Computed properties of Ni2Ga2Se5 (P-3m1)

Ni2Ga2Se5 was modelled from Mn2Ga2Se5 (P-3m1; itself a constructed crystal) by replacing Mn by Ni.

The geometry is from rVV10 (VASP, 500 eV cutoff) under symmetry constraints. Single-point runs followed with the hybrid HSE06 (our DFT code). Values from r2SCAN+rVV10 (our DFT code) follow a separate relaxation.

Computing times, on virtual CPUs of a shared AMD EPYC server
Method | k-points | One run
rVV10 (VASP) | 9×9×2 | not given
r2SCAN+rVV10 (our DFT code) | 9×9×2 | 26 s on 1 CPU
HSE06 (our DFT code) | 9×9×2 | 46 s on 6 CPUs
HSEsol (our DFT code) | 5×5×1 | 52 s on 1 CPU
PBEsol+DMFT (w2dynamics) | 10×10×2 | not given
One run is the wall time to compute the 9-atom cell from scratch, at fixed geometry with those k-points, plus any analysis of its bands, orbitals and charges, which differs between methods. DMFT's k-points and times are for primitive cells, which can have fewer atoms, and one run covers its bands and all the iterations of its loop.

The properties listed below are for a state with no moment on Ni. HSE06 tends to make a metal's bands too wide and its moments too large, so a GGA is often nearer to measurement. The density of states is a broadened average over interpolated bands, and can be 20% or more from the value at the Fermi level itself. The geometry comes from the rVV10 functional, which tends to make lattice constants too large, by up to about 3%.

The crystal is trigonal (P-3m1). Its primitive cell in JSON:
{"lattice_angstrom": [[3.7957, 0.0, 0.0], [-1.8979, 3.2872, 0.0], [0.0, 0.0, 15.6372]], "species": ["Ni", "Ni", "Ga", "Ga", "Se", "Se", "Se", "Se", "Se"], "fractional": [[0.3333, 0.6667, 0.0993], [0.6667, 0.3333, 0.9007], [0.3333, 0.6667, 0.6794], [0.6667, 0.3333, 0.3206], [0.0, 0.0, 0.0], [0.3333, 0.6667, 0.3972], [0.6667, 0.3333, 0.6028], [0.3333, 0.6667, 0.8357], [0.6667, 0.3333, 0.1643]]}

At 0 K, LDA in our DFT code finds no imaginary vibration at the zone centre.

Property | rVV10 | HSE06 | r2SCAN+rVV10
Formation energy (eV/atom) | −0.356 | n/a | −0.466
Volume per atom (Å³) | 21.68 | n/a | 20.33
Bulk modulus (GPa) | n/a | n/a | 47
Density of states at E_F (states/eV per atom) | 0.51 | 0.36 | 0.40

It has no band gap in rVV10, and the states at the Fermi level are mainly Ni d and Se p. It has none in HSE06 either. Dynamical mean-field theory (PBEsol+DMFT in w2dynamics; U = 8.5 eV and J = 0.93 eV on Ni d; a static U of 3 eV on Se p) describes the paramagnet at 600 K. Such results depend on U and J, and some true Mott insulators stay metals. The paramagnet is a Fermi liquid. It has a mass enhancement of 1.7 and no large unscreened d moment.